Relaxed structures: Pm-3m ScF3(110) on I4/mmm Bi2O2Se(103)

3 cells of ScF3(110) on 2 of Bi2O2Se(103), with [001] along [010]; the film is strained by −1.3% and −3.6% in the plane and +1.5% along its normal. The learned potential PET-MAD placed the film on the substrate, for up to three pairs of terminations. DFT then relaxed up to 6 Å on each side of the interface, with the rest of the substrate held and the rest of the film rigid, and the same atoms of each slab alone.

The interface (32 Bi, 63 F, 32 O, 21 Sc and 16 Se atoms), relaxed in r2SCAN+rVV10:
164
Lattice="3.8845 0 0 0 16.8887 0 0 0 56" pbc="T T F"
O 1.914 6.685 6.824
O 3.856 15.13 6.824
Bi 1.919 4.446 7.353
Bi 3.861 12.89 7.353
Se 3.872 1.992 7.618
Se 1.93 10.436 7.618
Bi 3.804 7.522 7.657
Bi 1.862 15.966 7.657
O 3.864 5.377 8.162
O 1.922 13.822 8.162
O 1.933 4.138 9.548
O 3.875 12.583 9.548
Bi 1.938 1.848 9.952
Bi 3.88 10.293 9.952
Se 1.968 7.634 10.182
Se 0.026 16.078 10.182
Bi 3.873 4.982 10.501
Bi 1.931 13.427 10.501
O 3.877 2.798 10.969
O 1.934 11.242 10.969
O 1.942 1.405 12.333
O 0 9.85 12.333
Bi 0 7.597 12.869
Bi 1.942 16.041 12.869
Se 1.942 4.957 13.036
Se 0 13.402 13.036
Bi 0 2.318 13.204
Bi 1.942 10.763 13.204
O 0 0.065 13.739
O 1.942 8.509 13.739
O 0 7.169 15.145
O 1.942 15.614 15.145
Bi 0 4.916 15.68
Bi 1.942 13.361 15.68
Se 1.942 2.277 15.848
Se 0 10.721 15.848
Bi 1.942 8.082 16.015
Bi 0 16.527 16.015
O 1.942 5.829 16.551
O 0 14.274 16.551
O 0 4.489 17.956
O 1.942 12.933 17.956
Bi 0 2.236 18.492
Bi 1.942 10.68 18.492
Se 0 8.041 18.659
Se 1.942 16.485 18.659
Bi 1.942 5.402 18.827
Bi 0 13.846 18.827
O 1.942 3.149 19.362
O 0 11.593 19.362
O 0 1.809 20.768
O 1.942 10.253 20.768
Bi 1.942 8 21.303
Bi 0 16.444 21.303
Se 0 5.361 21.471
Se 1.942 13.805 21.471
Bi 1.942 2.721 21.638
Bi 0 11.166 21.638
O 1.942 0.469 22.174
O 0 8.913 22.174
O 1.924 7.58 23.578
O 0.029 16.009 23.561
Bi 1.923 5.375 23.991
Se 0.018 2.611 24.185
Bi 0.077 13.75 24.184
Bi 1.954 0.066 24.406
Se 1.857 11.139 24.536
Bi 3.876 8.469 24.576
O 3.869 6.203 24.917
O 1.99 14.69 24.965
O 1.922 4.928 26.234
O 0.101 13.314 26.445
Bi 1.91 2.787 26.782
Bi 3.873 5.78 27.14
Se 1.896 8.324 27.076
Bi 0.341 11.202 27.069
Se 0.101 16.698 27.117
Bi 1.999 14.559 27.232
O 3.869 3.586 27.494
O 1.961 11.904 28.282
F 1.912 5.377 29.026
F 1.927 2.343 29.066
F 1.723 14.342 29.655
F 3.856 7.096 30.077
F 3.846 12.107 30.268
Sc 1.901 12.466 30.259
F 3.837 0.764 30.351
Sc 1.914 6.744 30.364
Sc 1.892 1.071 30.477
F 1.898 10.858 31.656
F 1.923 16.437 31.731
F 1.922 5.37 31.794
F 1.917 8.129 31.79
F 1.907 2.433 31.888
F 1.998 13.522 32.053
F 3.864 3.955 33.128
Sc 1.919 9.605 33.199
Sc 1.944 15.11 33.233
Sc 1.922 3.932 33.268
F 3.862 9.486 33.256
F 0.001 15.293 33.253
F 1.929 2.515 34.68
F 1.929 5.33 34.68
F 1.929 8.145 34.68
F 1.929 10.959 34.68
F 1.929 13.774 34.68
F 1.929 16.589 34.68
Sc 1.929 1.107 36.127
F 3.871 1.107 36.127
Sc 1.929 6.737 36.127
F 3.871 6.737 36.127
Sc 1.929 12.367 36.127
F 3.871 12.367 36.127
F 1.929 2.515 37.574
F 1.929 5.33 37.574
F 1.929 8.145 37.574
F 1.929 10.959 37.574
F 1.929 13.774 37.574
F 1.929 16.589 37.574
Sc 1.929 3.922 39.021
F 3.871 3.922 39.021
Sc 1.929 9.552 39.021
F 3.871 9.552 39.021
Sc 1.929 15.181 39.021
F 3.871 15.181 39.021
F 1.929 2.515 40.468
F 1.929 5.33 40.468
F 1.929 8.145 40.468
F 1.929 10.959 40.468
F 1.929 13.774 40.468
F 1.929 16.589 40.468
Sc 1.929 1.107 41.915
F 3.871 1.107 41.915
Sc 1.929 6.737 41.915
F 3.871 6.737 41.915
Sc 1.929 12.367 41.915
F 3.871 12.367 41.915
F 1.929 2.515 43.362
F 1.929 5.33 43.362
F 1.929 8.145 43.362
F 1.929 10.959 43.362
F 1.929 13.774 43.362
F 1.929 16.589 43.362
F 3.874 3.846 44.796
Sc 1.931 3.935 44.802
F 3.874 9.475 44.796
Sc 1.931 9.565 44.802
F 3.874 15.105 44.796
Sc 1.931 15.194 44.802
F 1.929 2.459 46.223
F 1.929 8.089 46.223
F 1.929 13.719 46.223
F 1.933 5.261 46.278
F 1.933 10.89 46.278
F 1.933 16.52 46.278
Sc 1.937 1.171 47.696
Sc 1.937 6.8 47.696
Sc 1.937 12.43 47.696
F 3.879 0.677 47.898
F 3.879 6.306 47.898
F 3.879 11.936 47.898
F 1.933 2.306 49.139
F 1.933 7.936 49.139
F 1.933 13.565 49.139

The strained slab of Pm-3m ScF3(110) alone (63 F and 21 Sc atoms), relaxed in r2SCAN+rVV10:
84
Lattice="3.8845 0 0 0 16.8887 0 0 0 33.6" pbc="T T F"
F 1.948 2.375 6.745
F 1.948 8.006 6.746
F 1.948 13.634 6.745
F 0.006 0.672 7.909
F 0.007 6.301 7.907
F 0.007 11.931 7.908
Sc 1.949 1.161 8.118
Sc 1.949 6.791 8.117
Sc 1.949 12.42 8.117
F 1.949 5.247 9.519
F 1.949 10.876 9.519
F 1.948 16.505 9.519
F 1.949 2.427 9.62
F 1.949 8.056 9.62
F 1.948 13.686 9.62
F 0.006 3.862 11.01
Sc 1.949 3.931 11.007
F 0.006 9.491 11.01
Sc 1.949 9.56 11.007
F 0.006 15.12 11.01
Sc 1.949 15.19 11.007
F 1.948 2.515 12.449
F 1.948 5.33 12.449
F 1.948 8.145 12.449
F 1.948 10.96 12.449
F 1.948 13.774 12.449
F 1.948 16.589 12.449
F 0.006 1.108 13.896
Sc 1.948 1.108 13.896
F 0.006 6.738 13.896
Sc 1.948 6.738 13.896
F 0.006 12.367 13.896
Sc 1.948 12.367 13.896
F 1.948 2.515 15.343
F 1.948 5.33 15.343
F 1.948 8.145 15.343
F 1.948 10.96 15.343
F 1.948 13.774 15.343
F 1.948 16.589 15.343
F 0.006 3.923 16.79
Sc 1.948 3.923 16.79
F 0.006 9.552 16.79
Sc 1.948 9.552 16.79
F 0.006 15.182 16.79
Sc 1.948 15.182 16.79
F 1.948 2.515 18.237
F 1.948 5.33 18.237
F 1.948 8.145 18.237
F 1.948 10.96 18.237
F 1.948 13.774 18.237
F 1.948 16.589 18.237
F 0.006 1.108 19.683
Sc 1.948 1.108 19.683
F 0.006 6.738 19.683
Sc 1.948 6.738 19.683
F 0.006 12.367 19.683
Sc 1.948 12.367 19.683
F 1.948 2.515 21.13
F 1.948 5.33 21.13
F 1.948 8.145 21.13
F 1.948 10.96 21.13
F 1.948 13.774 21.13
F 1.948 16.589 21.13
F 0.009 3.846 22.564
Sc 1.951 3.936 22.571
F 0.009 9.476 22.564
Sc 1.951 9.566 22.571
F 0.009 15.105 22.564
Sc 1.951 15.195 22.571
F 1.948 2.46 23.992
F 1.952 5.261 24.047
F 1.948 8.089 23.992
F 1.952 10.891 24.047
F 1.948 13.719 23.992
F 1.952 16.52 24.047
Sc 1.956 1.171 25.464
Sc 1.956 6.801 25.464
Sc 1.956 12.43 25.464
F 0.014 0.677 25.667
F 0.014 6.307 25.667
F 0.014 11.936 25.667
F 1.952 2.307 26.907
F 1.952 7.936 26.907
F 1.952 13.566 26.907
